Relaxed crystal structures

MnSnSb2 (I-42d), relaxed in r2SCAN+rVV10:
{"group": "I-42d", "cell": {"a": 6.412, "c": 12.658}, "sites": [["Mn", "4a", 0, 0, 0], ["Sn", "4b", 0, 0, 0.5], ["Sb", "8d", 0.235, 0.25, 0.125]]}

NiSn2Sb (I-42d), relaxed in r2SCAN+rVV10:
{"group": "I-42d", "cell": {"a": 8.907, "c": 4.786}, "sites": [["Ni", "4a", 0, 0, 0], ["Sb", "4b", 0, 0, 0.5], ["Sn", "8d", 0.1471, 0.25, 0.125]]}

NaSbN2 (I-42d), relaxed in r2SCAN+rVV10:
{"group": "I-42d", "cell": {"a": 5.536, "c": 7.927}, "sites": [["Sb", "4a", 0, 0, 0], ["Na", "4b", 0, 0, 0.5], ["N", "8d", 0.1847, 0.25, 0.125]]}

NaSnSb2 (I-42d), relaxed in r2SCAN:
{"group": "I-42d", "cell": {"a": 8.142, "c": 7.525}, "sites": [["Sn", "4a", 0, 0, 0], ["Na", "4b", 0, 0, 0.5], ["Sb", "8d", 0.2135, 0.25, 0.125]]}

ZnSn2Sb (I-42d), relaxed in r2SCAN+rVV10:
{"group": "I-42d", "cell": {"a": 6.384, "c": 12.318}, "sites": [["Zn", "4a", 0, 0, 0], ["Sb", "4b", 0, 0, 0.5], ["Sn", "8d", 0.2166, 0.25, 0.125]]}

TlSn2Sb (I-42d), relaxed in r2SCAN:
{"group": "I-42d", "cell": {"a": 6.67, "c": 13.264}, "sites": [["Tl", "4a", 0, 0, 0], ["Sb", "4b", 0, 0, 0.5], ["Sn", "8d", 0.2479, 0.25, 0.125]]}
